Relaxed point defects in SbP2AsIn4 (C2)

Each is one defect in a periodic cell, named by the atoms that it adds and removes. Nearby atoms may have rearranged, and its site needn't be the most stable one. Unless it was free, the lattice is the bulk crystal's, which may come from another functional.

One In vacancy (As6In23P12Sb6, charge +1), loosely relaxed in r2SCAN+rVV10:
47
Lattice="6.7976 9.1422 -0.0072 6.7976 -9.1422 -0.0072 5.4506 0 -10.89" pbc="T T T"
In 12.289 -7.429 -10.869
P 10.228 -6.029 -10.176
In 12.584 -1.406 -10.189
P 10.311 -0.031 -10.215
P 10.215 6.174 -10.18
In 8.358 -1.585 -9.738
In 8.584 4.326 -9.714
In 15.144 1.489 -9.594
Sb 12.922 3.078 -8.882
Sb 6.198 -0.041 -8.812
Sb 11.083 -4.538 -8.257
In 10.728 1.446 -8.177
In 10.833 7.51 -8.036
As 8.929 -3.066 -7.559
As 15.662 0.026 -7.479
As 8.815 3.134 -7.411
In 13.457 -1.42 -7.234
In 6.83 -4.499 -6.687
In 6.778 1.62 -6.657
P 11.486 -6.037 -6.199
P 11.55 0.035 -6.209
P 11.636 6.139 -6.004
In 9.474 -7.511 -5.47
In 9.556 -1.412 -5.503
In 9.542 4.743 -5.417
P 7.438 6.222 -5.123
P 7.505 -6.039 -4.763
P 7.554 0.051 -4.769
In 12.28 -4.39 -4.352
In 12.249 1.631 -4.307
In 5.563 -1.419 -4.059
As 10.205 -3.006 -3.478
As 3.432 0.036 -3.487
As 10.22 3.089 -3.435
In 8.209 7.543 -2.983
In 8.258 -4.643 -2.749
In 8.285 1.411 -2.708
Sb 6.12 3.106 -2.167
Sb 12.912 0.047 -2.113
Sb 6.306 -2.913 -1.718
In 4.064 -4.551 -1.325
In 10.767 -1.554 -1.322
In 4.058 1.401 -1.313
P 8.876 6.159 -0.864
P 8.908 -6.125 -0.725
P 8.896 0.021 -0.632
In 6.841 4.827 -0.078

One In vacancy (As6In23P12Sb6, charge +3), relaxed in r2SCAN+rVV10:
47
Lattice="6.7976 9.1422 -0.0072 6.7976 -9.1422 -0.0072 5.4506 0 -10.89" pbc="T T T"
In 12.267 -1.31 -10.865
In 12.259 4.667 -10.856
Sb 12.383 -7.642 -10.474
P 10.29 -6.17 -10.23
P 10.189 6.026 -10.231
P 10.169 0.005 -10.13
In 8.622 -1.906 -9.676
In 15.128 1.401 -9.655
In 8.237 4.457 -9.603
Sb 12.953 -3.026 -8.782
Sb 12.971 2.959 -8.804
In 10.829 -4.722 -8.149
In 10.844 1.319 -8.024
In 10.48 7.202 -8.033
As 15.704 0.027 -7.466
As 8.911 3.043 -7.472
As 8.862 -3.086 -7.384
In 6.81 -4.566 -6.646
In 13.639 -1.435 -6.603
In 6.893 1.816 -6.432
P 11.521 -6.105 -6.12
P 11.586 6.067 -6.095
P 11.597 -0.015 -5.989
In 9.543 -7.582 -5.389
In 9.584 -1.475 -5.398
In 9.521 4.655 -5.403
P 7.502 -0.05 -4.853
P 7.546 -6.103 -4.752
P 7.516 6.11 -4.719
In 12.256 -4.478 -4.232
In 5.441 -1.439 -4.225
In 12.29 1.649 -4.158
As 10.161 3.005 -3.453
As 10.193 -3.088 -3.397
As 3.397 -0.028 -3.398
In 8.204 1.355 -2.781
In 8.216 -4.728 -2.725
In 8.294 7.458 -2.691
Sb 6.122 -3.032 -2.053
Sb 6.064 3.011 -2.068
Sb 12.965 0.026 -1.929
In 10.822 4.419 -1.355
In 10.768 -1.617 -1.282
In 3.935 1.397 -1.252
P 8.872 -0.018 -0.724
P 8.878 5.985 -0.671
P 8.77 -6.188 -0.643

One In vacancy (As6In23P12Sb6, charge -1), loosely relaxed in r2SCAN+rVV10:
47
Lattice="6.7976 9.1422 -0.0072 6.7976 -9.1422 -0.0072 5.4506 0 -10.89" pbc="T T T"
P 10.413 -6.356 -10.329
P 10.145 6.029 -10.227
P 10.19 -0.004 -10.131
In 15.131 1.492 -9.702
In 8.238 4.398 -9.718
In 8.167 -1.534 -9.617
Sb 5.933 0.212 -9.399
Sb 12.927 -3.075 -8.823
Sb 12.95 3.018 -8.802
In 10.723 -4.775 -8.329
In 10.844 7.534 -8.262
In 10.822 1.366 -8.024
As 8.842 -3.038 -7.497
As 15.653 0 -7.517
As 8.858 3.068 -7.476
In 6.717 1.666 -6.882
In 13.617 -1.435 -6.655
In 6.808 -4.487 -6.623
P 11.482 -6.071 -6.199
P 11.548 6.141 -6.179
P 11.607 0.007 -5.922
In 9.525 -7.589 -5.455
In 9.529 -1.477 -5.457
In 9.528 4.698 -5.456
P 7.448 0.003 -4.987
P 7.57 -6.067 -4.71
P 7.506 6.142 -4.729
In 12.249 -4.489 -4.287
In 5.436 -1.436 -4.251
In 12.338 1.668 -4.023
As 10.218 -3.034 -3.417
As 3.397 -0.001 -3.393
As 10.191 3.069 -3.435
In 8.23 1.365 -2.887
In 8.336 -4.764 -2.588
In 8.211 7.532 -2.641
Sb 6.123 -3.075 -2.085
Sb 6.104 3.018 -2.105
Sb 13.115 0.211 -1.507
In 10.884 -1.54 -1.288
In 3.919 1.495 -1.21
In 10.815 4.395 -1.191
P 8.86 -0.006 -0.78
P 8.912 6.03 -0.674
P 8.642 -6.341 -0.591
In 6.801 -1.322 -0.009
In 6.803 4.752 -0.008

One In vacancy (As6In23P12Sb6, charge -3), loosely relaxed in r2SCAN+rVV10:
47
Lattice="6.7976 9.1422 -0.0072 6.7976 -9.1422 -0.0072 5.4506 0 -10.89" pbc="T T T"
P 10.384 -6.301 -10.305
P 10.162 -0.021 -10.194
P 10.177 6.104 -10.207
In 15.151 1.489 -9.655
In 8.288 4.418 -9.723
In 8.12 -1.51 -9.564
Sb 5.989 0.307 -9.227
Sb 12.941 -3.089 -8.832
Sb 12.943 3.027 -8.817
In 10.742 -4.796 -8.281
In 10.943 7.582 -8.201
In 10.777 1.379 -8.125
As 8.854 -3.052 -7.498
As 15.673 -0.006 -7.487
As 8.832 3.052 -7.468
In 6.743 1.508 -6.802
In 13.612 -1.448 -6.675
In 6.811 -4.491 -6.622
P 11.533 -6.088 -6.164
P 11.538 6.119 -6.15
P 11.547 -0.005 -6.087
In 9.526 -7.548 -5.454
In 9.525 -1.495 -5.454
In 9.528 4.639 -5.456
P 7.504 0.001 -4.825
P 7.515 6.115 -4.76
P 7.519 -6.089 -4.742
In 12.241 -4.491 -4.285
In 5.445 -1.445 -4.233
In 12.309 1.502 -4.113
As 10.196 -3.053 -3.411
As 3.379 -0.009 -3.422
As 10.223 3.052 -3.443
In 8.276 1.383 -2.786
In 8.111 7.574 -2.707
In 8.308 -4.796 -2.627
Sb 6.112 -3.086 -2.075
Sb 6.11 3.029 -2.089
Sb 13.061 0.301 -1.691
In 10.932 -1.513 -1.346
In 3.902 1.488 -1.258
In 10.77 4.415 -1.186
P 8.891 -0.021 -0.717
P 8.879 6.102 -0.698
P 8.674 -6.297 -0.602
In 6.803 -1.332 -0.007
In 6.803 4.785 -0.008

One In vacancy (As6In23P12Sb6, charge +2, atomic moments summing to 0.5 μB), loosely relaxed in r2SCAN+rVV10:
47
Lattice="6.7976 9.1422 -0.0072 6.7976 -9.1422 -0.0072 5.4506 0 -10.89" pbc="T T T"
In 12.215 -1.316 -10.852
In 12.215 4.681 -10.882
Sb 12.387 -7.59 -10.483
P 10.243 -6.181 -10.216
P 10.224 6.079 -10.159
P 10.104 -0.012 -10.109
In 8.477 -1.879 -9.609
In 15.103 1.36 -9.599
In 8.288 4.505 -9.573
Sb 12.941 -3.029 -8.782
Sb 12.966 2.983 -8.808
In 10.809 -4.715 -8.165
In 11.06 7.54 -8.175
In 10.839 1.336 -8.033
As 15.782 -0.061 -7.486
As 8.863 3.009 -7.47
As 8.843 -3.109 -7.352
In 6.774 -4.569 -6.597
In 13.679 -1.445 -6.617
In 6.828 1.725 -6.494
P 11.496 -6.116 -6.136
P 11.562 6.069 -6.122
P 11.615 -0.02 -6.003
In 9.501 -7.608 -5.453
In 9.506 4.668 -5.454
In 9.591 -1.473 -5.396
P 7.484 -0.075 -4.843
P 7.536 -6.125 -4.732
P 7.503 6.094 -4.719
In 12.259 -4.517 -4.239
In 5.424 -1.495 -4.224
In 12.271 1.637 -4.138
As 10.147 3.024 -3.468
As 10.218 -3.085 -3.392
As 3.388 -0.031 -3.418
In 8.214 1.347 -2.788
In 8.239 -4.72 -2.734
In 8.284 7.457 -2.694
Sb 6.061 2.98 -2.069
Sb 6.117 -3.057 -2.037
Sb 12.953 0.019 -1.898
In 3.916 1.383 -1.254
In 10.804 4.417 -1.341
In 10.759 -1.649 -1.226
P 8.847 -0.032 -0.712
P 8.858 5.982 -0.671
P 8.81 -6.139 -0.64

One In vacancy (As6In23P12Sb6, charge -2, atomic moments summing to 0.5 μB), loosely relaxed in r2SCAN+rVV10:
47
Lattice="6.7976 9.1422 -0.0072 6.7976 -9.1422 -0.0072 5.4506 0 -10.89" pbc="T T T"
P 10.403 -6.332 -10.317
P 10.178 -0.01 -10.16
P 10.159 6.067 -10.217
In 15.141 1.49 -9.678
In 8.26 4.407 -9.722
In 8.149 -1.523 -9.589
Sb 5.963 0.253 -9.299
Sb 12.933 -3.081 -8.828
Sb 12.945 3.023 -8.81
In 10.734 -4.788 -8.304
In 10.888 7.554 -8.228
In 10.8 1.372 -8.069
As 8.851 -3.045 -7.497
As 15.661 -0.003 -7.501
As 8.845 3.062 -7.473
In 6.727 1.592 -6.851
In 13.614 -1.442 -6.664
In 6.812 -4.488 -6.624
P 11.508 -6.077 -6.179
P 11.545 6.129 -6.164
P 11.58 0.005 -5.998
In 9.526 -7.567 -5.455
In 9.529 -1.484 -5.457
In 9.528 4.666 -5.457
P 7.475 0.003 -4.911
P 7.546 -6.074 -4.728
P 7.51 6.126 -4.746
In 12.245 -4.49 -4.284
In 5.44 -1.441 -4.244
In 12.326 1.596 -4.057
As 10.206 -3.043 -3.416
As 3.39 -0.003 -3.409
As 10.205 3.063 -3.438
In 8.253 1.372 -2.842
In 8.169 7.549 -2.678
In 8.323 -4.779 -2.608
Sb 6.117 -3.081 -2.081
Sb 6.108 3.023 -2.096
Sb 13.084 0.247 -1.615
In 10.901 -1.529 -1.317
In 3.91 1.492 -1.233
In 10.793 4.404 -1.185
P 8.873 -0.012 -0.749
P 8.897 6.068 -0.685
P 8.654 -6.322 -0.598
In 6.8 -1.328 -0.011
In 6.803 4.77 -0.009

One Sb vacancy (As6In24P12Sb5, charge +1), relaxed in r2SCAN+rVV10:
47
Lattice="6.7976 9.1422 -0.0072 6.7976 -9.1422 -0.0072 5.4506 0 -10.89" pbc="T T T"
In 12.263 4.735 -10.889
P 10.222 6.144 -10.269
In 12.49 -7.614 -10.22
P 10.291 -6.155 -10.206
P 10.185 0.054 -10.162
In 8.55 -1.798 -9.719
In 15.099 1.471 -9.746
In 8.337 4.513 -9.616
Sb 12.931 -3.033 -8.844
Sb 12.938 3.002 -8.826
In 10.731 -4.675 -8.174
In 10.526 7.335 -8.072
In 10.775 1.41 -8.029
As 15.635 0.081 -7.522
As 8.794 3.052 -7.471
As 8.801 -2.999 -7.425
In 6.603 1.538 -7.215
In 13.583 -1.42 -6.673
In 6.786 -4.53 -6.649
P 11.533 -6.092 -6.207
P 11.541 6.099 -6.131
P 11.571 0.035 -5.998
In 9.538 -7.512 -5.45
In 9.501 -1.396 -5.426
In 9.484 4.643 -5.446
P 7.412 0.085 -5.099
P 7.501 6.135 -4.783
P 7.533 -6.067 -4.738
In 12.248 -4.485 -4.322
In 5.47 -1.379 -4.292
In 12.328 1.609 -4.073
As 10.183 -3.062 -3.464
As 10.199 3.048 -3.462
As 3.392 0.009 -3.447
In 8.175 1.416 -2.97
In 8.242 7.507 -2.756
In 8.252 -4.721 -2.676
Sb 6.122 -3.003 -2.11
Sb 6.083 3.067 -2.116
Sb 13.052 0.075 -1.768
In 10.797 -1.54 -1.377
In 3.942 1.466 -1.294
In 10.85 4.434 -1.311
P 8.847 0.043 -0.85
P 8.887 6.033 -0.732
P 8.831 -6.148 -0.595
In 6.826 -1.284 -0.023

One Sb vacancy (As6In24P12Sb5, charge +3), relaxed in r2SCAN+rVV10:
47
Lattice="6.7976 9.1422 -0.0072 6.7976 -9.1422 -0.0072 5.4506 0 -10.89" pbc="T T T"
In 12.243 4.709 -10.882
P 10.152 -6.082 -10.18
P 10.149 0.027 -10.186
P 10.195 6.092 -10.245
In 8.604 -1.882 -9.719
In 15.066 1.411 -9.683
In 8.252 4.531 -9.608
Sb 12.932 -2.994 -8.83
Sb 12.939 2.999 -8.829
In 10.809 -4.653 -8.155
In 10.82 1.348 -8.091
In 10.473 7.243 -8.041
As 15.685 0.06 -7.493
As 8.89 3.054 -7.505
As 8.827 -3.033 -7.413
In 6.8 -4.551 -6.662
In 13.633 -1.423 -6.641
In 6.883 1.881 -6.388
P 11.496 -6.057 -6.14
P 11.589 0.013 -6.075
P 11.574 6.082 -6.12
In 9.571 -1.409 -5.457
In 9.525 -7.544 -5.423
In 9.537 4.634 -5.428
P 7.491 -0.012 -4.857
P 7.53 -6.088 -4.763
P 7.53 6.099 -4.788
In 12.247 -4.441 -4.254
In 5.436 -1.431 -4.248
In 12.291 1.61 -4.201
As 10.191 -3.019 -3.465
As 10.197 3.016 -3.46
As 3.399 0.001 -3.447
In 8.275 -4.672 -2.784
In 8.23 1.394 -2.806
In 8.301 7.472 -2.789
Sb 6.107 -3.054 -2.094
Sb 6.095 3.049 -2.104
Sb 12.94 -0.068 -2.015
In 10.713 -1.605 -1.31
In 3.973 1.421 -1.32
In 10.751 4.471 -1.343
P 8.838 -0.001 -0.752
P 8.924 -6.069 -0.702
P 8.831 6.056 -0.721
In 6.717 -7.152 -0.3
In 6.779 -1.306 -0.038

One Sb vacancy (As6In24P12Sb5, charge -1), relaxed in r2SCAN+rVV10:
47
Lattice="6.7976 9.1422 -0.0072 6.7976 -9.1422 -0.0072 5.4506 0 -10.89" pbc="T T T"
In 12.087 -1.295 -10.859
P 10.274 6.111 -10.262
In 12.492 -7.419 -10.192
P 10.223 -6.111 -10.211
P 9.869 -0.105 -10.056
In 15.114 1.409 -9.654
In 8.394 4.551 -9.604
In 7.631 -1.602 -9.42
Sb 12.935 -3.048 -8.847
Sb 12.938 2.993 -8.825
In 11.462 7.502 -8.394
In 10.686 -4.638 -8.173
In 10.759 1.365 -8.105
As 15.971 -0.101 -7.613
As 8.853 3.088 -7.456
As 8.758 -3.033 -7.438
In 6.602 1.684 -7.243
In 13.754 -1.417 -6.729
In 6.793 -4.561 -6.573
P 11.494 -6.044 -6.187
P 11.574 6.11 -6.179
P 11.642 0.003 -6.056
In 9.549 -7.595 -5.526
In 9.518 -1.413 -5.497
In 9.541 4.69 -5.459
P 7.424 0.112 -5.148
P 7.509 6.128 -4.772
P 7.555 -6.147 -4.724
In 12.234 -4.472 -4.298
In 5.485 -1.394 -4.333
In 12.313 1.566 -4.074
As 10.191 -3.003 -3.456
As 10.198 3.044 -3.463
As 3.384 -0.017 -3.444
In 8.194 1.373 -2.962
In 8.279 -4.71 -2.71
In 8.21 7.496 -2.714
Sb 6.114 -3.014 -2.128
Sb 6.047 2.967 -2.144
Sb 13.037 0.113 -1.706
In 10.781 -1.549 -1.301
In 10.792 4.479 -1.302
In 3.909 1.381 -1.218
P 8.765 0.002 -0.784
P 8.861 6.056 -0.692
P 8.876 -6.086 -0.617
In 6.811 4.675 -0.097

One Sb vacancy (As6In24P12Sb5, charge -3), relaxed in r2SCAN+rVV10:
47
Lattice="6.7976 9.1422 -0.0072 6.7976 -9.1422 -0.0072 5.4506 0 -10.89" pbc="T T T"
P 10.198 -6.132 -10.234
P 10.184 6.079 -10.247
In 12.331 -7.709 -10.059
P 10.072 -0.091 -10.111
In 15.085 1.429 -9.629
In 8.338 4.454 -9.642
In 7.723 -1.259 -9.29
Sb 12.935 -3.075 -8.844
Sb 12.944 3.051 -8.821
In 11.326 7.821 -8.565
In 10.72 -4.72 -8.157
In 10.809 1.378 -8.126
As 8.825 -3.039 -7.492
As 15.788 -0.084 -7.548
As 8.903 3.082 -7.449
In 6.752 1.505 -7.302
In 13.645 -1.407 -6.688
In 6.799 -4.459 -6.6
P 11.566 6.239 -6.31
P 11.587 -6.17 -6.207
P 11.56 0.004 -6.03
In 9.527 -7.577 -5.524
In 9.499 -1.493 -5.481
In 9.598 4.759 -5.515
P 7.459 0.059 -5.09
P 7.521 -6.117 -4.752
P 7.507 6.113 -4.774
In 12.256 -4.549 -4.32
In 5.469 -1.408 -4.349
In 12.285 1.591 -4.091
As 10.181 -3.108 -3.458
As 10.196 3.11 -3.469
As 3.392 -0.009 -3.439
In 8.231 1.382 -2.955
In 8.248 -4.794 -2.657
In 8.221 7.487 -2.704
Sb 6.109 -3.03 -2.125
Sb 6.096 2.991 -2.097
Sb 13.007 0.08 -1.772
In 10.807 -1.62 -1.336
In 10.722 4.537 -1.251
In 3.94 1.394 -1.205
P 8.86 0.007 -0.806
P 8.752 -6.261 -0.577
P 8.876 6.19 -0.586
In 6.816 4.781 -0.063
In 6.765 -1.288 -0.008

One Sb vacancy (As6In24P12Sb5, charge +2, atomic moments summing to 0.4 μB), relaxed in r2SCAN+rVV10:
47
Lattice="6.7976 9.1422 -0.0072 6.7976 -9.1422 -0.0072 5.4506 0 -10.89" pbc="T T T"
In 12.253 4.726 -10.885
In 12.358 -7.43 -10.629
P 10.221 6.139 -10.26
P 10.207 -6.112 -10.187
P 10.174 0.039 -10.176
In 8.557 -1.821 -9.725
In 15.074 1.439 -9.724
In 8.318 4.54 -9.616
Sb 12.932 -3.024 -8.838
Sb 12.937 3.002 -8.824
In 10.746 -4.651 -8.166
In 10.807 1.363 -8.057
In 10.519 7.313 -8.061
As 15.652 0.072 -7.513
As 8.868 3.06 -7.503
As 8.799 -3 -7.425
In 6.736 1.703 -6.82
In 6.789 -4.533 -6.651
In 13.608 -1.429 -6.661
P 11.488 -6.067 -6.177
P 11.55 6.091 -6.127
P 11.583 0.016 -6.026
In 9.517 -7.534 -5.435
In 9.534 -1.412 -5.434
In 9.503 4.638 -5.436
P 7.451 0.035 -4.98
P 7.511 6.114 -4.787
P 7.526 -6.074 -4.749
In 12.251 -4.472 -4.296
In 5.45 -1.403 -4.271
In 12.309 1.615 -4.133
As 10.182 -3.057 -3.465
As 10.198 3.034 -3.464
As 3.391 0.004 -3.443
In 8.203 1.408 -2.898
In 8.264 7.483 -2.771
In 8.251 -4.709 -2.717
Sb 6.117 -3.024 -2.104
Sb 6.095 3.059 -2.114
Sb 13.001 0.009 -1.891
In 10.761 -1.574 -1.36
In 3.966 1.447 -1.306
In 10.814 4.449 -1.331
P 8.842 0.018 -0.812
P 8.865 6.036 -0.73
P 8.894 -6.1 -0.641
In 6.807 -1.3 -0.028

One Sb vacancy (As6In24P12Sb5, charge -2, atomic moments summing to 0.6 μB), relaxed in r2SCAN+rVV10:
47
Lattice="6.7976 9.1422 -0.0072 6.7976 -9.1422 -0.0072 5.4506 0 -10.89" pbc="T T T"
In 12.159 -1.283 -10.873
P 10.232 -6.136 -10.215
P 10.243 6.102 -10.243
In 12.479 -7.531 -10.131
P 9.979 -0.1 -10.088
In 15.104 1.418 -9.645
In 8.371 4.514 -9.622
In 7.663 -1.449 -9.424
Sb 12.937 -3.058 -8.843
Sb 12.942 3.016 -8.825
In 11.412 7.648 -8.428
In 10.694 -4.66 -8.174
In 10.78 1.371 -8.116
As 15.877 -0.093 -7.58
As 8.771 -3.022 -7.481
As 8.86 3.076 -7.457
In 6.625 1.64 -7.236
In 13.699 -1.403 -6.71
In 6.796 -4.518 -6.587
P 11.506 -6.074 -6.184
P 11.559 6.141 -6.224
P 11.595 0.004 -6.039
In 9.526 -7.591 -5.522
In 9.498 -1.447 -5.501
In 9.555 4.707 -5.479
P 7.421 0.084 -5.13
P 7.506 6.126 -4.774
P 7.533 -6.134 -4.734
In 12.241 -4.491 -4.3
In 5.469 -1.415 -4.34
In 12.3 1.57 -4.075
As 10.182 -3.038 -3.458
As 10.197 3.061 -3.466
As 3.389 -0.016 -3.443
In 8.207 1.374 -2.964
In 8.264 -4.739 -2.692
In 8.226 7.483 -2.707
Sb 6.116 -3.018 -2.119
Sb 6.069 2.978 -2.13
Sb 13.039 0.091 -1.718
In 10.799 -1.583 -1.309
In 10.78 4.482 -1.283
In 3.935 1.383 -1.217
P 8.816 0.009 -0.801
P 8.88 6.08 -0.661
P 8.842 -6.152 -0.614
In 6.811 4.718 -0.083

One Sb vacancy (As6In24P12Sb5, charge -4, atomic moments summing to 0.5 μB), relaxed in r2SCAN+rVV10:
47
Lattice="6.7976 9.1422 -0.0072 6.7976 -9.1422 -0.0072 5.4506 0 -10.89" pbc="T T T"
In 12.224 -1.286 -10.878
P 10.23 -6.15 -10.233
P 10.204 6.122 -10.186
In 12.413 -7.77 -10.136
P 10.083 -0.074 -10.143
In 15.105 1.443 -9.59
In 8.354 4.455 -9.644
In 7.673 -1.184 -9.38
Sb 12.936 -3.085 -8.841
Sb 12.937 3.062 -8.822
In 11.395 7.889 -8.455
In 10.704 -4.711 -8.157
In 10.771 1.403 -8.154
As 8.802 -2.99 -7.537
As 15.781 -0.075 -7.513
As 8.809 3.027 -7.451
In 6.652 1.32 -7.271
In 13.635 -1.4 -6.698
In 6.808 -4.442 -6.609
P 11.555 6.21 -6.261
P 11.575 -6.154 -6.204
P 11.535 0.007 -6.086
In 9.527 -7.554 -5.511
In 9.486 -1.49 -5.482
In 9.578 4.708 -5.541
P 7.481 0.05 -4.963
P 7.513 -6.102 -4.761
P 7.511 6.107 -4.8
In 12.257 -4.546 -4.328
In 5.477 -1.43 -4.311
In 12.266 1.583 -4.157
As 10.202 -3.081 -3.458
As 10.194 3.095 -3.473
As 3.394 -0.007 -3.446
In 8.264 1.36 -2.871
In 8.264 -4.765 -2.68
In 8.219 7.478 -2.733
Sb 6.107 -3.041 -2.089
Sb 6.112 3.005 -2.098
Sb 12.994 0.084 -1.864
In 10.829 -1.622 -1.314
In 3.95 1.411 -1.233
In 10.718 4.503 -1.245
P 8.887 -0.002 -0.737
P 8.784 -6.218 -0.625
P 8.878 6.179 -0.622
In 6.804 4.805 -0.055

One As vacancy (As5In24P12Sb6, charge +1), relaxed in r2SCAN+rVV10:
47
Lattice="6.7976 9.1422 -0.0072 6.7976 -9.1422 -0.0072 5.4506 0 -10.89" pbc="T T T"
In 12.283 -1.357 -10.89
P 10.178 -6.119 -10.18
P 10.163 -0.061 -10.249
P 10.171 6.064 -10.202
In 8.269 -1.673 -9.602
In 15.052 1.459 -9.598
In 8.309 4.412 -9.619
Sb 12.983 -3.085 -8.802
Sb 6.139 -0.002 -8.84
Sb 12.914 3.1 -8.832
In 10.791 1.391 -8.188
In 10.809 7.473 -8.155
In 10.799 -4.694 -8.15
As 8.837 3.001 -7.451
As 8.85 -3.065 -7.439
As 15.647 -0.021 -7.439
In 6.764 -4.431 -6.61
In 13.583 -1.468 -6.585
In 6.788 1.553 -6.619
P 11.62 -6.009 -6.078
P 11.489 -0.015 -6.15
P 11.472 6.123 -6.089
In 9.505 -7.332 -5.695
In 9.5 4.615 -5.46
In 9.432 -1.433 -5.438
P 7.492 -6.099 -4.764
P 7.337 -0.049 -4.702
P 7.648 6.208 -4.669
In 12.23 1.546 -4.254
In 12.341 -4.385 -4.167
In 5.119 -1.391 -4.103
As 10.206 -3.01 -3.453
As 10.188 3.012 -3.448
In 8.288 -4.684 -2.779
In 8.246 1.362 -2.762
In 8.791 7.757 -2.805
Sb 13.085 -0.076 -2.151
Sb 6.091 -3.074 -2.065
Sb 6.039 2.947 -2.089
In 3.858 1.268 -1.385
In 10.832 -1.608 -1.302
In 10.759 4.439 -1.281
P 8.898 6.106 -0.767
P 8.862 -6.148 -0.747
P 8.911 -0.015 -0.693
In 6.766 -7.439 -0.056
In 6.794 4.795 -0.073

One As vacancy (As5In24P12Sb6, charge -1), relaxed in r2SCAN+rVV10:
47
Lattice="6.7976 9.1422 -0.0072 6.7976 -9.1422 -0.0072 5.4506 0 -10.89" pbc="T T T"
P 10.151 -6.048 -10.199
P 10.083 -0.044 -10.21
P 10.152 6.038 -10.248
In 15.074 1.45 -9.603
In 8.263 4.428 -9.637
In 8.231 -1.7 -9.548
Sb 12.955 -3.04 -8.824
Sb 6.13 0.019 -8.818
Sb 12.923 3.049 -8.815
In 10.79 1.364 -8.174
In 10.826 7.402 -8.19
In 10.814 -4.706 -8.123
As 15.745 -0.008 -7.476
As 8.914 3.096 -7.453
As 8.874 -3.078 -7.397
In 6.868 -4.569 -6.566
In 13.682 -1.434 -6.613
In 6.892 1.643 -6.647
P 11.672 -5.999 -6.093
P 11.569 0 -6.143
P 11.601 6.096 -6.124
In 9.977 -7.834 -5.353
In 9.549 -1.434 -5.43
In 9.557 4.719 -5.419
P 7.726 -6.29 -4.779
P 7.529 0.006 -4.787
P 7.687 6.304 -4.591
In 5.09 -0.986 -4.469
In 12.303 1.607 -4.269
In 5.597 4.729 -4.141
As 10.198 -3.065 -3.45
As 10.212 3.053 -3.451
In 8.169 -4.673 -2.828
In 8.235 1.406 -2.769
In 8.553 7.854 -2.496
Sb 5.971 -2.844 -2.286
Sb 12.855 -0.025 -2.081
Sb 5.868 2.796 -2.098
In 3.516 1.005 -1.475
In 10.704 -1.627 -1.301
In 10.782 4.547 -1.326
P 8.799 -6.106 -0.756
P 8.839 0.003 -0.685
P 8.797 6.023 -0.669
In 6.703 4.639 -0.098
In 6.725 -7.401 -0.027
In 6.729 -1.335 -0.042

One As vacancy (As5In24P12Sb6, charge -3), relaxed in r2SCAN+rVV10:
47
Lattice="6.7976 9.1422 -0.0072 6.7976 -9.1422 -0.0072 5.4506 0 -10.89" pbc="T T T"
In 12.215 -1.412 -10.891
P 10.161 -6.045 -10.219
P 10.183 6.04 -10.243
P 10.196 -0.047 -10.124
In 15.054 1.468 -9.654
In 8.32 4.362 -9.677
In 8.271 -1.66 -9.607
Sb 12.949 -3.178 -8.827
Sb 6.136 0.008 -8.811
Sb 12.933 3.136 -8.827
In 10.788 7.436 -8.159
In 10.836 1.393 -8.12
In 10.76 -4.793 -8.049
As 15.661 -0.011 -7.562
As 8.841 -3.071 -7.423
As 8.893 3.072 -7.427
In 13.661 -1.49 -6.685
In 6.819 1.639 -6.618
In 6.76 -4.459 -6.521
P 11.609 0.001 -6.115
P 11.47 -6.193 -6.024
P 11.538 6.24 -6.017
In 9.573 -1.436 -5.45
In 9.519 4.762 -5.427
In 9.629 -8.088 -5.168
P 7.612 -6.217 -4.809
P 7.581 0.015 -4.788
P 7.566 6.25 -4.645
In 12.319 -4.506 -4.224
In 5.124 -0.837 -4.179
In 12.264 1.641 -4.226
As 10.186 -3.093 -3.455
As 10.196 3.109 -3.442
In 8.573 8.104 -2.855
In 8.216 -4.775 -2.767
In 8.255 1.428 -2.786
Sb 6.095 -2.921 -2.264
Sb 12.84 -0.008 -2.058
Sb 5.961 2.877 -2.057
In 3.828 0.829 -1.56
In 10.704 -1.631 -1.303
In 10.796 4.619 -1.319
P 8.966 -6.26 -0.778
P 8.846 6.22 -0.839
P 8.816 -0.011 -0.705
In 6.824 4.773 -0.145
In 6.786 -7.385 -0.026

One As vacancy (As5In24P12Sb6, charge +2, atomic moments summing to 0.4 μB), relaxed in r2SCAN+rVV10:
47
Lattice="6.7976 9.1422 -0.0072 6.7976 -9.1422 -0.0072 5.4506 0 -10.89" pbc="T T T"
In 12.247 -7.406 -10.87
In 12.28 -1.306 -10.883
P 10.179 -6.108 -10.182
P 10.16 -0.042 -10.23
P 10.177 6.074 -10.218
In 8.271 -1.642 -9.584
In 15.087 1.443 -9.587
In 8.287 4.487 -9.6
Sb 12.94 -3.054 -8.814
Sb 6.144 -0.007 -8.818
Sb 12.929 3.037 -8.82
In 10.784 -4.695 -8.151
In 10.776 1.39 -8.167
In 10.809 7.469 -8.179
As 8.853 3.043 -7.473
As 8.86 -3.053 -7.443
As 15.67 -0.036 -7.435
In 6.805 -4.479 -6.652
In 6.817 1.604 -6.656
In 13.58 -1.433 -6.636
P 11.5 6.074 -6.154
P 11.596 -6.047 -6.114
P 11.522 0.007 -6.15
In 9.518 -7.397 -5.633
In 9.517 -1.441 -5.465
In 9.518 4.605 -5.455
P 7.52 -6.089 -4.76
P 7.493 0.015 -4.771
P 7.562 6.123 -4.776
In 5.526 -1.535 -4.307
In 12.245 1.603 -4.301
In 12.257 -4.428 -4.236
As 10.197 -3.003 -3.452
As 10.191 3.017 -3.458
In 8.258 -4.646 -2.784
In 8.28 1.351 -2.741
In 8.184 7.388 -2.669
Sb 12.951 0.044 -2.103
Sb 6.104 2.999 -2.129
Sb 6.062 -3.033 -2.038
In 10.802 -1.616 -1.3
In 10.764 4.413 -1.304
In 3.951 1.515 -1.19
P 8.827 -6.062 -0.718
P 8.911 -0.011 -0.678
P 8.893 6.024 -0.667
In 6.771 4.733 -0.015
